Relaxed structures from a DFT study of an adatom of C on free-standing monolayer InSe

They can include metastable forms and reference structures, such as a clean host or a free molecule. Learned potentials proposed many of the starting structures, and made any amorphous part.

A slab (CIn72Se72, charge +1, net moment 1 μB), relaxed in HSE06:
145
Lattice="24.2335 0 0 -12.1167 20.9868 0 0 0 21" pbc="T T F"
Se -0.06 2.367 7.311
Se 4.004 2.381 7.313
Se -10.157 19.827 7.313
Se -5.992 19.783 7.281
Se 8.072 2.335 7.399
Se 12.1 2.337 7.404
Se 16.127 2.337 7.394
Se 20.15 2.341 7.372
Se 6.051 5.826 7.44
Se 10.083 5.837 7.426
Se 14.112 5.841 7.412
Se 18.145 5.847 7.391
Se -2.05 5.864 7.372
Se 2.002 5.859 7.374
Se -0.006 9.341 7.396
Se 4.04 9.329 7.412
Se 8.073 9.324 7.44
Se 12.101 9.337 7.433
Se 16.134 9.343 7.412
Se -4.058 9.35 7.394
Se -6.072 12.838 7.404
Se -2.016 12.825 7.395
Se 2.028 12.822 7.406
Se 6.065 12.822 7.423
Se 10.099 12.831 7.44
Se 14.123 12.835 7.426
Se -8.084 16.327 7.399
Se -4.018 16.308 7.375
Se 0.017 16.314 7.391
Se 4.046 16.318 7.406
Se 8.077 16.321 7.412
Se 12.117 16.332 7.44
Se -1.996 19.811 7.375
Se 2.021 19.818 7.395
Se 6.044 19.82 7.396
Se 10.064 19.822 7.374
In -8.054 20.973 8.37
In 12.127 0 8.648
In 20.167 0.017 8.639
In 24.184 0.049 8.571
In 1.952 3.516 8.57
In 6.027 3.471 8.611
In 18.139 3.515 8.641
In 22.159 3.53 8.604
In -0.029 7.012 8.639
In 20.162 7.018 8.641
In -4.034 13.982 8.648
In -10.09 17.53 8.611
In -6.032 17.477 8.606
In -2 17.478 8.634
In -4.015 20.971 8.606
In 16.147 0.008 8.653
In 10.096 3.506 8.666
In 14.12 3.507 8.659
In 4.016 7.005 8.66
In 8.076 6.999 8.694
In 12.105 7.004 8.682
In 16.134 7.008 8.662
In -2.03 10.497 8.653
In 2.015 10.495 8.662
In 6.052 10.496 8.683
In 10.089 10.499 8.695
In 14.124 10.499 8.682
In 18.159 10.503 8.659
In 0.006 13.986 8.654
In 4.041 13.99 8.668
In 8.073 13.996 8.683
In 12.113 13.991 8.694
In 16.149 13.988 8.666
In 2.027 17.487 8.654
In 6.055 17.493 8.662
In 10.078 17.505 8.66
In -7.898 20.883 11.145
In 20.175 0.021 11.441
In 24.146 0.125 11.367
In 1.867 3.512 11.367
In 6.136 3.468 11.431
In 18.134 3.516 11.441
In 22.126 3.549 11.406
In -0.028 7.002 11.441
In 20.158 7.022 11.441
In -4.027 13.978 11.447
In -10.033 17.438 11.432
In -6.007 17.463 11.408
In -1.991 17.473 11.434
In -3.99 20.956 11.408
In 0.018 20.984 11.447
In 16.154 0.007 11.453
In 10.108 3.5 11.468
In 14.123 3.506 11.46
In 4.015 6.98 11.455
In 8.069 6.983 11.496
In 12.104 7.002 11.483
In 16.134 7.008 11.462
In -2.027 10.492 11.453
In 2.017 10.485 11.462
In 6.049 10.489 11.482
In 10.088 10.499 11.497
In 14.125 10.501 11.483
In 18.161 10.501 11.46
In -8.074 13.981 11.468
In 0.009 13.981 11.454
In 4.043 13.989 11.468
In 8.077 14.002 11.482
In 12.123 14.006 11.496
In 2.033 17.486 11.454
In 6.064 17.495 11.462
In 10.099 17.518 11.455
Se 3.85 2.145 12.601
Se -6.045 19.813 12.642
Se -10.03 20.078 12.602
Se 8.081 2.283 12.712
Se 12.11 2.322 12.717
Se 16.138 2.337 12.711
Se -0.1 2.39 12.691
Se 20.158 2.352 12.69
Se 1.993 5.79 12.684
Se 6.017 5.761 12.714
Se 10.086 5.816 12.741
Se 14.124 5.832 12.724
Se 18.156 5.841 12.705
Se -2.055 5.851 12.69
Se -4.052 9.341 12.711
Se -0.007 9.319 12.708
Se 4.029 9.3 12.722
Se 8.062 9.315 12.743
Se 12.109 9.332 12.743
Se 16.148 9.338 12.724
Se -6.053 12.837 12.717
Se -2.014 12.822 12.709
Se 2.023 12.816 12.716
Se 6.06 12.825 12.731
Se 10.101 12.845 12.743
Se 14.143 12.842 12.741
Se -8.034 16.345 12.712
Se -4.019 16.319 12.693
Se 0.012 16.316 12.705
Se 4.049 16.325 12.716
Se 8.097 16.346 12.722
Se 12.156 16.393 12.714
Se -2.006 19.806 12.693
Se 2.025 19.819 12.709
Se 6.063 19.832 12.708
Se 10.118 19.864 12.684
C 3.158 0.51 13.719

A slab (CIn72Se72, charge +1, net moment 1 μB), relaxed in HSE06:
145
Lattice="24.2335 0 0 -12.1167 20.9868 0 0 0 21" pbc="T T F"
Se 20.191 2.372 7.349
Se 12.142 16.308 7.344
Se -10.069 19.811 7.345
Se 6.024 19.808 7.349
Se 10.134 19.802 7.284
Se 0.01 2.338 7.353
Se 4.045 2.336 7.374
Se 8.077 2.334 7.381
Se 12.11 2.336 7.378
Se 16.142 2.343 7.366
Se -2.012 5.837 7.37
Se 2.026 5.827 7.389
Se 6.06 5.833 7.388
Se 10.094 5.834 7.384
Se 14.131 5.838 7.378
Se 18.174 5.838 7.376
Se -4.03 9.326 7.378
Se 0.01 9.326 7.383
Se 4.046 9.326 7.393
Se 8.078 9.329 7.388
Se 12.117 9.331 7.381
Se 16.161 9.329 7.376
Se -6.043 12.818 7.372
Se -2.007 12.821 7.378
Se 2.028 12.822 7.383
Se 6.066 12.826 7.389
Se 10.099 12.822 7.373
Se 14.149 12.819 7.367
Se -8.051 16.311 7.353
Se -4.022 16.317 7.372
Se 0.009 16.32 7.378
Se 4.039 16.317 7.37
Se 8.08 16.316 7.354
Se -6.044 19.817 7.367
Se -2.016 19.82 7.376
Se 2.014 19.822 7.376
In 8.108 20.972 8.414
In 4.062 0.002 8.613
In 8.084 0.002 8.631
In 12.107 0.006 8.631
In 16.13 0.019 8.615
In -1.999 3.513 8.606
In 2.033 3.497 8.633
In 6.064 3.502 8.638
In 10.091 3.505 8.637
In 14.117 3.512 8.63
In 18.148 3.514 8.616
In -4.033 7 8.629
In 0.009 7.001 8.636
In 4.045 6.996 8.647
In 8.077 6.999 8.644
In 12.11 7.002 8.637
In 16.148 7.005 8.631
In -6.051 10.491 8.631
In -2.01 10.492 8.635
In 2.026 10.493 8.643
In 6.063 10.492 8.647
In 10.099 10.491 8.637
In 14.14 10.491 8.631
In -8.062 13.983 8.619
In -4.026 13.987 8.63
In 0.008 13.988 8.635
In 4.042 13.985 8.636
In 8.087 13.984 8.633
In 12.129 13.975 8.613
In -10.065 17.473 8.594
In -6.04 17.484 8.619
In -2.011 17.488 8.631
In 2.021 17.486 8.629
In 6.058 17.468 8.607
In 10.116 17.471 8.555
In -12.089 20.985 8.555
In 19.903 0.172 11.217
In 4.061 0.002 11.412
In 8.079 0.002 11.431
In 12.098 0.009 11.431
In 16.088 0.031 11.419
In -2.003 3.499 11.401
In 2.014 3.47 11.436
In 6.057 3.5 11.438
In 10.086 3.506 11.437
In 14.107 3.518 11.431
In 18.118 3.545 11.419
In -4.031 6.997 11.428
In 0.006 6.992 11.436
In 4.039 6.99 11.447
In 8.074 7 11.444
In 12.107 7.006 11.437
In 16.141 7.012 11.431
In -6.05 10.489 11.431
In -2.009 10.49 11.435
In 2.026 10.492 11.443
In 6.066 10.501 11.447
In 10.097 10.497 11.438
In 14.138 10.495 11.431
In -8.06 13.981 11.42
In -4.025 13.986 11.429
In 0.01 13.988 11.435
In 4.048 13.992 11.436
In 8.101 14.013 11.435
In 12.129 13.974 11.412
In -10.05 17.465 11.391
In -6.038 17.483 11.42
In -2.009 17.488 11.431
In 2.025 17.486 11.428
In 6.069 17.479 11.402
In 10.166 17.493 11.357
In -12.084 20.931 11.356
C 10.477 19.604 12.278
Se 20.176 2.331 12.649
Se 12.14 16.335 12.647
Se -10.095 19.8 12.647
Se 6.052 19.843 12.649
Se -0.033 2.253 12.655
Se 4.034 2.317 12.688
Se 8.073 2.329 12.691
Se 12.108 2.336 12.691
Se 16.137 2.345 12.688
Se -2.019 5.804 12.681
Se 2.01 5.801 12.688
Se 6.057 5.826 12.7
Se 10.095 5.834 12.696
Se 14.131 5.84 12.691
Se 18.172 5.841 12.687
Se -4.031 9.319 12.687
Se 0.006 9.318 12.694
Se 4.045 9.327 12.697
Se 8.083 9.334 12.7
Se 12.119 9.338 12.691
Se 16.159 9.334 12.689
Se -6.047 12.821 12.683
Se -2.009 12.822 12.689
Se 2.033 12.829 12.694
Se 10.11 12.841 12.688
Se 14.145 12.834 12.679
Se 6.081 12.852 12.689
Se -8.059 16.315 12.676
Se -4.027 16.32 12.683
Se 0.014 16.325 12.687
Se 4.064 16.34 12.681
Se 8.133 16.395 12.654
Se -6.059 19.813 12.679
Se -2.022 19.819 12.689
Se 2.01 19.822 12.687
Se 9.656 20.074 13.716

A slab (CIn72Se72), relaxed in HSE06:
145
Lattice="24.2335 0 0 -12.1167 20.9868 0 0 0 21" pbc="T T F"
Se -0.03 2.388 7.235
Se 20.176 2.411 7.172
Se 6.009 19.798 7.215
Se 12.084 2.324 7.348
Se 16.132 2.332 7.294
Se 10.068 5.812 7.349
Se 14.113 5.825 7.309
Se -2.025 5.898 7.267
Se 2.015 5.86 7.32
Se 18.157 5.877 7.264
Se 12.098 9.318 7.335
Se 16.15 9.344 7.301
Se -4.038 9.38 7.3
Se 0.01 9.38 7.323
Se 10.069 12.812 7.339
Se 14.143 12.822 7.317
Se -6.062 12.857 7.348
Se -2.014 12.868 7.349
Se 10.038 19.847 7.276
Se 4.007 2.317 7.375
Se 8.042 2.32 7.38
Se 6.034 5.814 7.36
Se 8.058 9.315 7.356
Se 4.044 9.351 7.356
Se 2.038 12.863 7.363
Se 6.083 12.856 7.389
Se -8.099 16.336 7.406
Se -4.049 16.349 7.373
Se -0.001 16.349 7.362
Se 4.054 16.337 7.36
Se -10.155 19.814 7.362
Se -6.113 19.828 7.437
Se -2.052 19.833 7.387
Se 2 19.833 7.359
Se 8.146 16.368 7.49
Se 12.084 16.353 7.545
In 20.077 0.092 8.515
In 18.18 3.524 8.488
In 22.171 3.541 8.493
In -4.053 7.031 8.527
In 16.142 7.002 8.543
In 12.106 0.004 8.623
In 16.187 -0.002 8.554
In 24.15 0.081 8.567
In 1.954 3.517 8.554
In 6.023 3.49 8.627
In 10.075 3.486 8.615
In 14.128 3.491 8.568
In -0.015 7.034 8.554
In 4.022 7.011 8.599
In 8.056 6.981 8.608
In 12.102 6.977 8.581
In -6.066 10.504 8.566
In -2.02 10.524 8.578
In 2.023 10.524 8.601
In 6.059 10.509 8.619
In 10.082 10.477 8.598
In 14.131 10.481 8.568
In 12.107 13.918 8.589
In -4.038 14.01 8.612
In 0.01 14.019 8.612
In 4.053 14.022 8.631
In 16.141 13.98 8.613
In -2.019 17.5 8.629
In 2.031 17.505 8.611
In 6.052 17.554 8.603
In -8.175 20.984 8.627
In 8.051 0.003 8.653
In 8.102 14 8.661
In -10.084 17.539 8.665
In -6.064 17.482 8.652
In 10.095 17.679 8.71
In 20.539 0.079 11.293
In 23.447 0.096 11.278
In 18.182 3.519 11.287
In -2.072 3.599 11.305
In -4.057 7.031 11.327
In 16.153 6.978 11.341
In 3.91 0.019 11.436
In 12.152 0 11.422
In 16.313 0.007 11.36
In 1.923 3.491 11.35
In 6.009 3.482 11.427
In 10.078 3.475 11.415
In 14.142 3.477 11.366
In -0.011 7.039 11.353
In 4.011 6.998 11.398
In 8.052 6.966 11.407
In 12.107 6.956 11.379
In 10.081 10.439 11.4
In 14.153 10.424 11.368
In -2.013 10.518 11.378
In 2.029 10.527 11.4
In 6.057 10.498 11.419
In 18.181 10.478 11.365
In 12.145 13.765 11.362
In 16.174 13.911 11.413
In -4.023 14.001 11.411
In 0.024 14.021 11.412
In 4.073 14.034 11.429
In -6.045 17.467 11.447
In -1.997 17.5 11.428
In 2.065 17.515 11.409
In 6.123 17.56 11.402
In 8.12 13.975 11.457
In 14.214 17.31 11.461
In -4.069 20.983 11.452
In 10.168 17.522 11.574
Se 16.193 2.345 12.587
Se -0.115 2.361 12.568
Se 20.178 2.41 12.561
Se 1.976 5.83 12.615
Se 14.144 5.812 12.616
Se 18.176 5.841 12.578
Se -2.041 5.9 12.595
Se -4.033 9.34 12.619
Se 12.121 9.287 12.63
Se 16.174 9.292 12.622
Se 0.004 9.357 12.634
Se 12.191 16.087 12.602
Se 2.119 19.859 12.623
Se 6.317 19.911 12.57
Se 3.942 2.347 12.661
Se 8.041 2.333 12.686
Se 12.122 2.338 12.656
Se 6.021 5.819 12.664
Se 10.084 5.814 12.654
Se 4.03 9.332 12.657
Se 8.063 9.295 12.665
Se 10.11 12.748 12.698
Se 14.176 12.72 12.674
Se -6.028 12.791 12.654
Se -1.999 12.841 12.652
Se 6.075 12.831 12.685
Se 2.045 12.857 12.664
Se -8.009 16.22 12.73
Se -4.013 16.326 12.69
Se 8.104 16.334 12.705
Se 0.038 16.352 12.67
Se 4.102 16.378 12.665
Se -6.15 19.822 12.665
Se -2.014 19.832 12.678
C 12.396 19.785 12.718
Se -9.978 19.6 13.044
Se 11.34 18.846 13.828

A slab (CIn72Se72), relaxed in HSE06:
145
Lattice="24.2335 0 0 -12.1167 20.9868 0 0 0 21" pbc="T T F"
Se 4.114 2.308 7.173
Se 2.022 5.883 7.217
Se -10.037 19.819 7.235
Se 8.125 2.323 7.265
Se 12.131 2.328 7.301
Se 16.147 2.327 7.316
Se 0.05 2.368 7.274
Se 6.068 5.849 7.294
Se 10.102 5.852 7.311
Se 14.135 5.851 7.335
Se 18.175 5.861 7.337
Se 8.085 9.359 7.349
Se 12.114 9.361 7.35
Se -8.051 16.311 7.321
Se -4.001 16.289 7.324
Se -5.998 19.791 7.267
Se -1.977 19.793 7.302
Se 2.045 19.807 7.348
Se -4.027 9.291 7.389
Se 0.001 9.307 7.359
Se 4.056 9.338 7.359
Se 16.152 9.351 7.356
Se -6.043 12.809 7.356
Se -2 12.791 7.363
Se 2.039 12.812 7.362
Se 6.082 12.846 7.387
Se 10.102 12.861 7.381
Se 14.132 12.853 7.361
Se 0.031 16.296 7.35
Se 4.063 16.318 7.373
Se 8.108 16.365 7.436
Se 12.118 16.357 7.374
Se 6.076 19.832 7.403
Se 10.118 19.874 7.363
Se 20.233 2.344 7.546
Se -2.017 5.749 7.49
In 4.096 0.014 8.492
In 6.076 3.48 8.489
In 10.107 3.507 8.545
In 2.154 3.551 8.516
In -4.004 20.981 8.528
In 0.109 0.031 8.568
In 12.127 0.001 8.568
In 16.15 0.018 8.611
In 14.125 3.508 8.568
In 18.114 3.543 8.588
In 0.057 6.969 8.603
In 4.02 6.969 8.554
In 8.074 7.006 8.568
In 12.106 7.018 8.582
In 16.147 7.016 8.598
In -6.048 10.485 8.619
In -2.003 10.466 8.63
In 2.024 10.475 8.61
In 6.064 10.5 8.623
In 10.096 10.518 8.616
In 14.132 10.52 8.609
In -8.059 13.998 8.6
In -4.017 13.972 8.602
In 0.016 13.968 8.613
In 4.045 13.984 8.629
In 12.125 14.025 8.628
In -10.051 17.535 8.554
In -6.02 17.483 8.555
In -1.996 17.474 8.58
In 2.032 17.478 8.612
In 10.14 17.573 8.626
In -1.855 3.404 8.708
In 20.186 6.97 8.66
In 8.091 14.012 8.653
In 6.052 17.497 8.651
In 8.11 20.948 8.666
In 8.116 -0.002 11.328
In 0.477 0.631 11.279
In 1.915 3.163 11.294
In 6.072 3.482 11.288
In 10.082 3.509 11.342
In -10.058 17.576 11.35
In -7.965 20.982 11.305
In 12.098 0.003 11.367
In 16.075 0.024 11.411
In 14.067 3.518 11.368
In 17.964 3.586 11.361
In 0.026 6.905 11.402
In 3.965 6.857 11.36
In 8.055 7.001 11.367
In 12.085 7.023 11.38
In 16.115 7.036 11.4
In -2.002 10.442 11.428
In 2.017 10.44 11.408
In -6.057 10.492 11.419
In 6.039 10.463 11.422
In 10.086 10.521 11.416
In 14.121 10.53 11.408
In -8.065 14.014 11.399
In -4.017 13.966 11.401
In 0.011 13.955 11.412
In 4.034 13.965 11.428
In 12.125 14.042 11.427
In -6.019 17.478 11.354
In -2.004 17.471 11.379
In 2.017 17.47 11.412
In 6.03 17.487 11.446
In 10.174 17.588 11.435
In 19.997 0.02 11.462
In 20.157 6.966 11.455
In 8.086 14.018 11.452
In 22.207 3.42 11.572
Se 4.112 2.307 12.561
Se 8.085 2.326 12.579
Se 12.076 2.334 12.623
Se 19.953 2.385 12.6
Se 1.966 5.564 12.57
Se 6.049 5.79 12.588
Se 10.076 5.832 12.617
Se 14.097 5.846 12.631
Se 4.02 9.222 12.623
Se -4.018 16.305 12.635
Se -8.06 16.36 12.616
Se -5.989 19.805 12.597
Se -2.013 19.809 12.62
Se -10.014 19.905 12.569
C 23.051 0.357 12.717
Se 16.044 2.349 12.673
Se -2.025 5.802 12.704
Se 18.1 5.857 12.697
Se 0.014 9.246 12.665
Se -4.044 9.309 12.684
Se 8.077 9.32 12.657
Se 12.107 9.347 12.655
Se 16.133 9.356 12.665
Se -6.052 12.83 12.658
Se -2.007 12.787 12.665
Se 2.023 12.777 12.67
Se 6.062 12.814 12.678
Se 10.114 12.856 12.686
Se 14.143 12.863 12.664
Se 0.001 16.296 12.653
Se 4.026 16.299 12.689
Se 8.121 16.401 12.666
Se 12.175 16.4 12.662
Se 1.972 19.811 12.655
Se 5.93 19.811 12.73
Se 9.842 19.829 13.04
Se 22.766 1.741 13.827

A slab (CIn72Se72), relaxed in HSE06:
145
Lattice="24.2335 0 0 -12.1167 20.9868 0 0 0 21" pbc="T T F"
Se 0.052 2.303 7.273
Se 4.068 2.324 7.252
Se 8.099 2.325 7.293
Se 12.133 2.326 7.313
Se 16.178 2.328 7.326
Se 2.026 5.837 7.272
Se 6.064 5.83 7.302
Se 10.103 5.827 7.31
Se 14.143 5.825 7.32
Se 18.182 5.824 7.318
Se -4.027 9.307 7.326
Se 0.006 9.314 7.324
Se 4.044 9.323 7.322
Se 8.082 9.326 7.316
Se 12.12 9.324 7.316
Se 16.162 9.321 7.32
Se -6.048 12.812 7.314
Se -2.009 12.809 7.321
Se 2.028 12.818 7.32
Se 6.065 12.82 7.324
Se 10.099 12.822 7.317
Se 14.14 12.82 7.311
Se -8.065 16.308 7.295
Se -4.023 16.309 7.304
Se 0.014 16.313 7.317
Se 4.048 16.317 7.321
Se 8.083 16.319 7.325
Se 12.118 16.317 7.305
Se -10.081 19.801 7.258
Se -6.036 19.806 7.279
Se -2.001 19.811 7.304
Se 2.036 19.816 7.322
Se 6.069 19.819 7.324
Se 10.093 19.81 7.276
Se 20.237 2.333 7.415
Se -2.002 5.79 7.414
In 2.074 3.505 8.542
In 6.067 3.485 8.536
In -10.085 17.487 8.538
In -6.047 17.482 8.546
In 12.134 20.94 8.547
In -8.067 20.98 8.512
In -4.029 20.978 8.545
In -1.899 3.428 8.577
In 10.107 3.492 8.56
In 14.148 3.492 8.571
In 18.174 3.51 8.596
In 0.049 6.992 8.59
In 4.036 6.981 8.559
In 8.08 6.99 8.563
In 12.118 6.992 8.568
In 16.159 6.992 8.574
In 20.182 6.988 8.597
In -6.05 10.485 8.572
In -2.01 10.481 8.58
In 2.026 10.487 8.575
In 6.063 10.488 8.576
In 10.1 10.491 8.571
In 14.138 10.492 8.569
In -8.07 13.985 8.561
In -4.03 13.982 8.566
In 0.009 13.983 8.573
In 4.046 13.985 8.576
In 8.084 13.988 8.578
In 12.121 13.991 8.565
In -2.01 17.481 8.562
In 2.029 17.482 8.574
In 6.065 17.484 8.577
In 10.108 17.498 8.563
In 8.102 20.943 8.591
In 0.01 20.98 8.566
In 4.052 20.981 8.581
In 0 0.124 11.34
In 1.924 3.429 11.334
In 6.038 3.485 11.334
In -10.1 17.514 11.337
In -6.055 17.487 11.345
In -8.072 20.981 11.312
In -4.038 20.982 11.344
In -2.011 3.487 11.425
In 10.09 3.492 11.359
In 14.132 3.494 11.371
In 18.151 3.512 11.388
In 4.007 6.943 11.362
In 0.028 6.988 11.386
In 8.069 6.988 11.362
In 12.11 6.994 11.367
In 16.149 6.997 11.375
In 20.168 7.005 11.389
In -6.059 10.497 11.372
In -2.014 10.485 11.379
In 2.023 10.483 11.375
In 6.055 10.479 11.375
In 10.095 10.493 11.371
In 14.133 10.498 11.368
In -8.079 14 11.36
In -4.035 13.988 11.365
In 0.007 13.984 11.372
In 4.045 13.984 11.375
In 8.086 13.998 11.377
In 12.118 14.001 11.364
In -2.015 17.484 11.361
In 2.026 17.483 11.373
In 6.066 17.487 11.377
In 10.124 17.54 11.366
In 0.002 20.982 11.365
In 4.045 20.982 11.38
In 8.091 20.959 11.387
C 0.266 2.182 12.185
Se 4.011 2.32 12.564
Se 8.064 2.325 12.597
Se 12.111 2.328 12.617
Se 16.148 2.328 12.638
Se 20.179 2.327 12.623
Se -2.026 5.838 12.624
Se 2 5.76 12.629
Se 6.05 5.809 12.603
Se 10.091 5.823 12.615
Se 14.13 5.827 12.622
Se -4.041 9.333 12.637
Se 0.003 9.319 12.637
Se 4.034 9.291 12.612
Se 8.079 9.317 12.623
Se 12.117 9.326 12.621
Se 16.153 9.331 12.623
Se -6.06 12.831 12.618
Se -2.017 12.821 12.624
Se 2.025 12.816 12.628
Se 6.065 12.818 12.625
Se 10.105 12.827 12.624
Se 14.138 12.832 12.616
Se -8.082 16.338 12.598
Se -4.039 16.322 12.611
Se 0.003 16.318 12.621
Se 4.046 16.318 12.628
Se 8.104 16.343 12.614
Se 12.129 16.339 12.607
Se -6.062 19.82 12.589
Se -2.022 19.818 12.61
Se 2.02 19.817 12.624
Se 6.061 19.817 12.64
Se -10.107 19.856 12.563
Se 10.142 19.87 12.633
Se 18.16 5.835 12.652
Se -0.506 2.646 13.748

A slab (CIn72Se72, charge -1, net moment 1 μB), relaxed in HSE06:
145
Lattice="24.2335 0 0 -12.1167 20.9868 0 0 0 21" pbc="T T F"
Se -0.036 2.421 7.195
Se 20.182 2.416 7.156
Se 18.156 5.883 7.246
Se 6.012 19.786 7.22
Se 12.078 2.319 7.35
Se 16.134 2.327 7.291
Se 10.062 5.805 7.349
Se 14.108 5.821 7.299
Se -2.025 5.917 7.256
Se 2.019 5.868 7.317
Se 12.093 9.317 7.333
Se 16.148 9.349 7.286
Se -4.036 9.396 7.286
Se 0.017 9.393 7.318
Se 14.137 12.832 7.324
Se -6.064 12.869 7.347
Se -2.009 12.88 7.349
Se 3.993 2.289 7.41
Se 8.03 2.311 7.393
Se 6.03 5.802 7.366
Se 8.059 9.313 7.362
Se 4.052 9.359 7.355
Se 10.074 12.82 7.362
Se 2.051 12.874 7.37
Se 6.098 12.868 7.404
Se -8.122 16.347 7.439
Se 4.076 16.343 7.381
Se -4.054 16.357 7.383
Se 0.007 16.357 7.368
Se -10.166 19.794 7.403
Se -2.059 19.836 7.397
Se 2.003 19.834 7.367
Se 10.036 19.805 7.382
Se -6.136 19.83 7.471
Se 8.204 16.398 7.587
Se 12.052 16.374 7.629
In 20.07 0.101 8.549
In 18.191 3.523 8.473
In 22.173 3.549 8.479
In -4.056 7.043 8.509
In -0.013 7.042 8.546
In 16.14 7.005 8.525
In 12.106 -0.001 8.628
In 24.151 0.125 8.582
In 1.936 3.517 8.555
In 6.005 3.476 8.642
In 10.066 3.478 8.617
In 14.13 3.486 8.56
In 4.024 7.015 8.598
In 8.05 6.976 8.609
In 12.098 6.976 8.574
In -6.069 10.514 8.554
In -2.018 10.532 8.57
In 2.032 10.533 8.601
In 6.066 10.518 8.624
In 10.084 10.486 8.605
In 14.129 10.49 8.56
In 12.11 13.933 8.631
In -4.04 14.016 8.613
In 0.018 14.026 8.615
In 4.07 14.029 8.647
In 16.134 13.988 8.625
In -2.019 17.5 8.635
In 2.045 17.506 8.619
In 6.078 17.56 8.64
In 4.088 20.977 8.56
In 8.116 14.013 8.698
In -6.08 17.479 8.675
In -8.209 20.959 8.701
In -4.082 20.98 8.671
In -10.106 17.533 8.764
In 10.12 17.694 8.952
In 20.587 0.137 11.325
In 23.484 0.195 11.294
In 18.183 3.533 11.271
In -2.08 3.638 11.296
In 16.149 6.982 11.32
In -4.066 7.052 11.307
In -0.008 7.052 11.345
In 16.347 0.001 11.365
In 1.904 3.505 11.353
In 5.98 3.457 11.44
In 10.066 3.465 11.417
In 14.142 3.472 11.357
In 4.013 7.005 11.395
In 8.044 6.957 11.408
In 12.103 6.95 11.371
In 10.085 10.443 11.405
In 14.158 10.418 11.358
In -6.053 10.482 11.352
In -2.01 10.526 11.37
In 2.038 10.536 11.399
In 6.061 10.5 11.423
In 12.173 13.785 11.401
In 16.177 13.909 11.424
In -4.019 14.002 11.413
In 0.034 14.027 11.414
In 4.091 14.041 11.446
In -1.991 17.498 11.433
In 2.082 17.517 11.416
In 6.162 17.564 11.441
In 0.039 20.982 11.426
In 8.131 13.975 11.492
In -6.049 17.453 11.47
In -8.293 20.929 11.516
In -4.09 20.969 11.469
In 14.205 17.338 11.564
In 10.243 17.551 11.826
Se 16.197 2.352 12.575
Se -0.135 2.472 12.607
Se 20.168 2.476 12.575
Se 10.082 5.806 12.65
Se 14.145 5.809 12.601
Se -2.052 5.945 12.583
Se 1.98 5.854 12.611
Se 18.17 5.859 12.56
Se 12.126 9.274 12.623
Se 16.18 9.283 12.608
Se -4.032 9.354 12.607
Se 0.008 9.372 12.627
Se -1.989 12.844 12.649
Se 2.13 19.866 12.622
Se 6.343 19.931 12.587
Se 3.911 2.332 12.665
Se 8.032 2.327 12.693
Se 12.121 2.337 12.652
Se 6.013 5.81 12.662
Se 4.032 9.335 12.658
Se 8.063 9.284 12.663
Se 10.122 12.729 12.715
Se 14.203 12.682 12.685
Se -6.012 12.779 12.652
Se 6.073 12.814 12.704
Se 2.051 12.862 12.668
Se 12.252 16.017 12.712
Se -3.994 16.319 12.697
Se 0.049 16.356 12.673
Se 4.106 16.384 12.68
Se -6.152 19.806 12.691
Se -2.011 19.831 12.681
C 12.323 19.845 12.674
Se -7.969 16.183 12.758
Se 8.076 16.29 12.764
Se -10.064 19.546 13.082
Se 11.086 19.034 13.844
